Relaxed structures from a DFT study of Ti(HI)N adsorbed on N/Ti-terminated TiN(100)

They can include metastable forms and reference structures, such as a clean host or a free molecule. Learned potentials proposed many of the starting structures, and made any amorphous part.

A slab (HIN49Ti49), relaxed in rev-vdW-DF2 with the first 48 atoms held:
100
Lattice="10.7848 0 0 -4.148 9.9552 0 0 0 25" pbc="T T F"
N 0.01 0 6
Ti 2.084 0.415 6
N 4.158 0.83 6
Ti 6.232 1.244 6
N 8.306 1.659 6
Ti -0.405 2.074 6
N 1.669 2.489 6
Ti 3.743 2.904 6
N 5.817 3.318 6
Ti 7.891 3.733 6
N -0.82 4.148 6
Ti 1.254 4.563 6
N 3.328 4.978 6
Ti 5.402 5.392 6
N 7.476 5.807 6
Ti -1.234 6.222 6
N 0.84 6.637 6
Ti 2.914 7.052 6
N 4.988 7.466 6
Ti 7.062 7.881 6
N -1.649 8.296 6
Ti 0.425 8.711 6
N 2.499 9.126 6
Ti 4.573 9.54 6
Ti 0.01 0 8.115
N 2.084 0.415 8.115
Ti 4.158 0.83 8.115
N 6.232 1.244 8.115
Ti 8.306 1.659 8.115
N -0.405 2.074 8.115
Ti 1.669 2.489 8.115
N 3.743 2.904 8.115
Ti 5.817 3.318 8.115
N 7.891 3.733 8.115
Ti -0.82 4.148 8.115
N 1.254 4.563 8.115
Ti 3.328 4.978 8.115
N 5.402 5.392 8.115
Ti 7.476 5.807 8.115
N -1.234 6.222 8.115
Ti 0.84 6.637 8.115
N 2.914 7.052 8.115
Ti 4.988 7.466 8.115
N 7.062 7.881 8.115
Ti -1.649 8.296 8.115
N 0.425 8.711 8.115
Ti 2.499 9.126 8.115
N 4.573 9.54 8.115
N 0.008 0.006 10.241
Ti 2.086 0.413 10.212
N 4.158 0.828 10.237
Ti 6.228 1.242 10.213
N 8.306 1.659 10.241
Ti -0.408 2.112 10.217
N 1.668 2.492 10.241
Ti 3.736 2.901 10.21
N 5.821 3.319 10.241
Ti 7.924 3.752 10.218
Ti 1.219 4.572 10.226
N 3.325 4.975 10.243
Ti 5.411 5.398 10.215
Ti 2.908 7.053 10.219
N 4.989 7.467 10.237
Ti 7.069 7.866 10.222
Ti 0.426 8.697 10.226
N 2.501 9.127 10.24
Ti 4.572 9.535 10.214
N -0.819 4.147 10.273
N 7.481 5.807 10.257
Ti -1.221 6.195 10.312
N 0.841 6.634 10.25
N -1.649 8.288 10.252
Ti 4.168 0.835 12.23
Ti 8.296 1.653 12.231
Ti 1.685 2.484 12.231
Ti 5.809 3.299 12.226
Ti 3.351 4.965 12.23
Ti 4.983 7.481 12.232
Ti -1.669 8.372 12.249
Ti 2.503 9.143 12.237
Ti 6.633 9.952 12.227
N 7.863 3.712 12.332
N 1.296 4.545 12.328
Ti 7.396 5.801 12.272
Ti 0.927 6.659 12.304
N 2.082 0.419 12.386
N 6.233 1.247 12.381
N -0.401 2.05 12.366
N 3.745 2.904 12.376
N 5.401 5.39 12.389
N -1.224 6.235 12.44
N 2.926 7.054 12.393
N 7.049 7.893 12.378
N 0.431 8.735 12.364
N 4.574 9.543 12.381
Ti -0.805 4.079 12.578
N -0.881 4.408 14.426
Ti -1.031 6.139 14.387
I 1.034 7.367 15.75
H 0.879 7.635 17.495

A slab (HIN49Ti49), relaxed in rev-vdW-DF2 with the first 48 atoms held:
100
Lattice="10.7848 0 0 -4.148 9.9552 0 0 0 25" pbc="T T F"
N 0.01 0 6
Ti 2.084 0.415 6
N 4.158 0.83 6
Ti 6.232 1.244 6
N 8.306 1.659 6
Ti -0.405 2.074 6
N 1.669 2.489 6
Ti 3.743 2.904 6
N 5.817 3.318 6
Ti 7.891 3.733 6
N -0.82 4.148 6
Ti 1.254 4.563 6
N 3.328 4.978 6
Ti 5.402 5.392 6
N 7.476 5.807 6
Ti -1.234 6.222 6
N 0.84 6.637 6
Ti 2.914 7.052 6
N 4.988 7.466 6
Ti 7.062 7.881 6
N -1.649 8.296 6
Ti 0.425 8.711 6
N 2.499 9.126 6
Ti 4.573 9.54 6
Ti 0.01 0 8.115
N 2.084 0.415 8.115
Ti 4.158 0.83 8.115
N 6.232 1.244 8.115
Ti 8.306 1.659 8.115
N -0.405 2.074 8.115
Ti 1.669 2.489 8.115
N 3.743 2.904 8.115
Ti 5.817 3.318 8.115
N 7.891 3.733 8.115
Ti -0.82 4.148 8.115
N 1.254 4.563 8.115
Ti 3.328 4.978 8.115
N 5.402 5.392 8.115
Ti 7.476 5.807 8.115
N -1.234 6.222 8.115
Ti 0.84 6.637 8.115
N 2.914 7.052 8.115
Ti 4.988 7.466 8.115
N 7.062 7.881 8.115
Ti -1.649 8.296 8.115
N 0.425 8.711 8.115
Ti 2.499 9.126 8.115
N 4.573 9.54 8.115
Ti 2.085 0.418 10.215
N 4.162 0.828 10.241
Ti 6.245 1.209 10.222
Ti -0.408 2.074 10.223
N 1.669 2.488 10.236
Ti 3.741 2.893 10.211
N 5.816 3.313 10.243
Ti 7.895 3.735 10.22
N -0.82 4.15 10.238
Ti 1.252 4.556 10.213
N 3.327 4.98 10.242
Ti 5.405 5.409 10.218
N 7.476 5.808 10.239
Ti -1.243 6.216 10.211
N 0.84 6.636 10.241
Ti 2.927 7.089 10.224
N 4.983 7.469 10.249
Ti 7.034 7.878 10.226
N -1.644 8.294 10.243
Ti 0.465 8.723 10.215
N 8.305 1.658 10.257
N 2.499 9.127 10.274
Ti 4.545 9.525 10.313
N -4.145 9.952 10.25
Ti 0.088 0.021 12.248
Ti 4.147 0.84 12.233
Ti 1.67 2.5 12.231
Ti 5.801 3.328 12.228
Ti -0.805 4.158 12.233
Ti 3.313 4.958 12.228
Ti 7.491 5.803 12.237
Ti 0.839 6.624 12.229
Ti -1.648 8.281 12.226
N 6.213 1.273 12.334
Ti 8.303 1.744 12.272
N 2.892 7.01 12.325
Ti 5.008 7.383 12.304
N 2.089 0.415 12.389
N -0.394 2.089 12.379
N 3.745 2.903 12.378
N 7.891 3.737 12.392
N 1.256 4.564 12.381
N 5.4 5.38 12.392
N -1.233 6.223 12.378
N 7.085 7.877 12.362
N 0.401 8.703 12.364
N 4.586 9.536 12.442
Ti 2.429 9.115 12.578
N 2.757 9.179 14.426
Ti 4.486 9.346 14.388
I 5.725 7.284 15.747
H 5.996 7.415 17.494

A slab (HIN49Ti49), relaxed in rev-vdW-DF2 with the first 48 atoms held:
100
Lattice="10.7848 0 0 -4.148 9.9552 0 0 0 25" pbc="T T F"
N 0.01 0 6
Ti 2.084 0.415 6
N 4.158 0.83 6
Ti 6.232 1.244 6
N 8.306 1.659 6
Ti -0.405 2.074 6
N 1.669 2.489 6
Ti 3.743 2.904 6
N 5.817 3.318 6
Ti 7.891 3.733 6
N -0.82 4.148 6
Ti 1.254 4.563 6
N 3.328 4.978 6
Ti 5.402 5.392 6
N 7.476 5.807 6
Ti -1.234 6.222 6
N 0.84 6.637 6
Ti 2.914 7.052 6
N 4.988 7.466 6
Ti 7.062 7.881 6
N -1.649 8.296 6
Ti 0.425 8.711 6
N 2.499 9.126 6
Ti 4.573 9.54 6
Ti 0.01 0 8.115
N 2.084 0.415 8.115
Ti 4.158 0.83 8.115
N 6.232 1.244 8.115
Ti 8.306 1.659 8.115
N -0.405 2.074 8.115
Ti 1.669 2.489 8.115
N 3.743 2.904 8.115
Ti 5.817 3.318 8.115
N 7.891 3.733 8.115
Ti -0.82 4.148 8.115
N 1.254 4.563 8.115
Ti 3.328 4.978 8.115
N 5.402 5.392 8.115
Ti 7.476 5.807 8.115
N -1.234 6.222 8.115
Ti 0.84 6.637 8.115
N 2.914 7.052 8.115
Ti 4.988 7.466 8.115
N 7.062 7.881 8.115
Ti -1.649 8.296 8.115
N 0.425 8.711 8.115
Ti 2.499 9.126 8.115
N 4.573 9.54 8.115
Ti 6.227 1.246 10.219
N 8.307 1.66 10.237
Ti -0.397 2.058 10.222
Ti 3.745 2.889 10.227
N 5.819 3.32 10.24
Ti 7.89 3.727 10.214
N -0.822 4.153 10.241
Ti 1.257 4.561 10.212
N 3.329 4.976 10.237
Ti 5.399 5.39 10.213
N 7.477 5.807 10.241
Ti -1.238 6.26 10.216
N 0.839 6.64 10.241
Ti 2.906 7.049 10.21
N 4.992 7.467 10.241
Ti 7.094 7.9 10.218
Ti 0.389 8.719 10.226
N 2.496 9.123 10.243
Ti 4.582 9.546 10.216
N 0.015 -0.001 10.256
Ti 2.097 0.388 10.312
N 4.159 0.827 10.251
N 1.67 2.48 10.252
N -1.649 8.295 10.272
Ti 8.301 1.674 12.232
Ti 1.649 2.565 12.249
Ti 5.822 3.336 12.237
Ti -0.834 4.144 12.226
Ti 3.339 4.982 12.23
Ti 7.466 5.801 12.231
Ti 0.856 6.632 12.231
Ti 4.979 7.447 12.226
Ti 2.521 9.113 12.23
Ti 4.245 0.852 12.304
N 7.034 7.86 12.331
N 0.467 8.693 12.328
Ti 6.567 9.949 12.272
N 2.095 0.428 12.44
N 6.244 1.246 12.393
N -0.417 2.085 12.378
N 3.75 2.927 12.364
N 7.892 3.736 12.381
N 1.252 4.566 12.386
N 5.403 5.395 12.381
N -1.23 6.197 12.366
N 2.916 7.052 12.376
N 4.571 9.538 12.389
Ti -1.634 8.227 12.578
Ti 2.286 0.331 14.387
N -1.711 8.554 14.425
I 4.355 1.549 15.752
H 4.208 1.815 17.499

A slab (HIN49Ti49), relaxed in rev-vdW-DF2 with the first 48 atoms held:
100
Lattice="10.7848 0 0 -4.148 9.9552 0 0 0 25" pbc="T T F"
N 0.01 0 6
Ti 2.084 0.415 6
N 4.158 0.83 6
Ti 6.232 1.244 6
N 8.306 1.659 6
Ti -0.405 2.074 6
N 1.669 2.489 6
Ti 3.743 2.904 6
N 5.817 3.318 6
Ti 7.891 3.733 6
N -0.82 4.148 6
Ti 1.254 4.563 6
N 3.328 4.978 6
Ti 5.402 5.392 6
N 7.476 5.807 6
Ti -1.234 6.222 6
N 0.84 6.637 6
Ti 2.914 7.052 6
N 4.988 7.466 6
Ti 7.062 7.881 6
N -1.649 8.296 6
Ti 0.425 8.711 6
N 2.499 9.126 6
Ti 4.573 9.54 6
Ti 0.01 0 8.115
N 2.084 0.415 8.115
Ti 4.158 0.83 8.115
N 6.232 1.244 8.115
Ti 8.306 1.659 8.115
N -0.405 2.074 8.115
Ti 1.669 2.489 8.115
N 3.743 2.904 8.115
Ti 5.817 3.318 8.115
N 7.891 3.733 8.115
Ti -0.82 4.148 8.115
N 1.254 4.563 8.115
Ti 3.328 4.978 8.115
N 5.402 5.392 8.115
Ti 7.476 5.807 8.115
N -1.234 6.222 8.115
Ti 0.84 6.637 8.115
N 2.914 7.052 8.115
Ti 4.988 7.466 8.115
N 7.062 7.881 8.115
Ti -1.649 8.296 8.115
N 0.425 8.711 8.115
Ti 2.499 9.126 8.115
N 4.573 9.54 8.115
Ti 6.229 1.246 10.213
N 8.31 1.659 10.241
Ti -0.386 2.046 10.225
Ti 3.736 2.9 10.224
N 5.817 3.318 10.236
Ti 7.891 3.725 10.211
N -0.821 4.144 10.243
Ti 1.258 4.559 10.22
N 3.329 4.979 10.238
Ti 5.402 5.388 10.213
N 7.476 5.811 10.241
Ti -1.233 6.236 10.218
N 0.84 6.638 10.238
Ti 2.908 7.048 10.211
N 4.988 7.466 10.24
Ti 7.072 7.916 10.221
Ti 0.404 8.712 10.223
N 2.504 9.125 10.241
Ti 4.609 9.552 10.218
N 0.009 0.001 10.275
Ti 2.057 0.409 10.317
N 4.15 0.827 10.253
N 1.667 2.489 10.255
N -1.651 8.298 10.254
Ti 8.294 1.672 12.231
Ti 5.818 3.33 12.229
Ti -0.836 4.158 12.229
Ti 3.343 4.989 12.232
Ti 7.463 5.792 12.227
Ti 0.855 6.635 12.232
Ti 4.987 7.453 12.23
Ti 2.503 9.111 12.225
Ti 4.237 0.844 12.258
N -0.432 2.105 12.331
Ti 1.667 2.574 12.296
N 7.047 7.844 12.33
Ti -1.621 8.22 12.293
N 2.092 0.419 12.414
N 6.237 1.245 12.392
N 3.758 2.922 12.373
N 7.893 3.735 12.379
N 1.255 4.571 12.394
N 5.405 5.394 12.383
N -1.234 6.216 12.392
N 2.916 7.053 12.38
N 0.444 8.701 12.372
N 4.547 9.534 12.369
Ti 6.569 9.943 12.544
N 0.263 0.048 14.422
Ti 1.962 0.41 14.352
I 1.388 0.482 17.169
H 2.579 0.817 18.273

A slab (HIN49Ti49, net moment 0.7 μB), relaxed in rev-vdW-DF2 with the first 48 atoms held:
100
Lattice="10.7848 0 0 -4.148 9.9552 0 0 0 25" pbc="T T F"
N 0.01 0 6
Ti 2.084 0.415 6
N 4.158 0.83 6
Ti 6.232 1.244 6
N 8.306 1.659 6
Ti -0.405 2.074 6
N 1.669 2.489 6
Ti 3.743 2.904 6
N 5.817 3.318 6
Ti 7.891 3.733 6
N -0.82 4.148 6
Ti 1.254 4.563 6
N 3.328 4.978 6
Ti 5.402 5.392 6
N 7.476 5.807 6
Ti -1.234 6.222 6
N 0.84 6.637 6
Ti 2.914 7.052 6
N 4.988 7.466 6
Ti 7.062 7.881 6
N -1.649 8.296 6
Ti 0.425 8.711 6
N 2.499 9.126 6
Ti 4.573 9.54 6
Ti 0.01 0 8.115
N 2.084 0.415 8.115
Ti 4.158 0.83 8.115
N 6.232 1.244 8.115
Ti 8.306 1.659 8.115
N -0.405 2.074 8.115
Ti 1.669 2.489 8.115
N 3.743 2.904 8.115
Ti 5.817 3.318 8.115
N 7.891 3.733 8.115
Ti -0.82 4.148 8.115
N 1.254 4.563 8.115
Ti 3.328 4.978 8.115
N 5.402 5.392 8.115
Ti 7.476 5.807 8.115
N -1.234 6.222 8.115
Ti 0.84 6.637 8.115
N 2.914 7.052 8.115
Ti 4.988 7.466 8.115
N 7.062 7.881 8.115
Ti -1.649 8.296 8.115
N 0.425 8.711 8.115
Ti 2.499 9.126 8.115
N 4.573 9.54 8.115
Ti 6.228 1.245 10.216
N 8.31 1.658 10.241
Ti -0.388 2.039 10.223
Ti 3.74 2.895 10.225
N 5.818 3.318 10.239
Ti 7.891 3.723 10.212
N -0.821 4.142 10.243
Ti 1.257 4.56 10.218
N 3.33 4.979 10.239
Ti 5.402 5.388 10.213
N 7.475 5.811 10.242
Ti -1.233 6.232 10.215
N 0.84 6.639 10.237
Ti 2.909 7.052 10.212
N 4.989 7.467 10.242
Ti 7.066 7.921 10.218
Ti 0.407 8.717 10.222
N 2.507 9.126 10.245
Ti 4.612 9.552 10.219
N 0.009 0 10.266
Ti 2.06 0.412 10.32
N 4.15 0.827 10.256
N 1.668 2.49 10.251
N -1.651 8.298 10.252
Ti 8.297 1.668 12.233
Ti 5.819 3.33 12.235
Ti -0.837 4.16 12.228
Ti 3.344 4.989 12.232
Ti 7.462 5.789 12.226
Ti 0.855 6.637 12.231
Ti 4.987 7.456 12.232
Ti 2.503 9.11 12.232
Ti 4.247 0.844 12.28
N -0.426 2.103 12.333
Ti 1.661 2.578 12.277
N 7.051 7.847 12.331
Ti -1.627 8.218 12.274
N 2.098 0.422 12.415
N 6.243 1.245 12.395
N 3.754 2.925 12.375
N 7.894 3.734 12.378
N 1.253 4.572 12.388
N 5.405 5.394 12.381
N -1.236 6.216 12.386
N 2.917 7.053 12.38
N 0.443 8.697 12.371
N 4.551 9.534 12.368
Ti 6.591 9.944 12.615
N 0.311 0.049 14.443
Ti 2.026 0.441 14.355
I 4.37 0.752 15.878
H 4.118 0.714 17.616
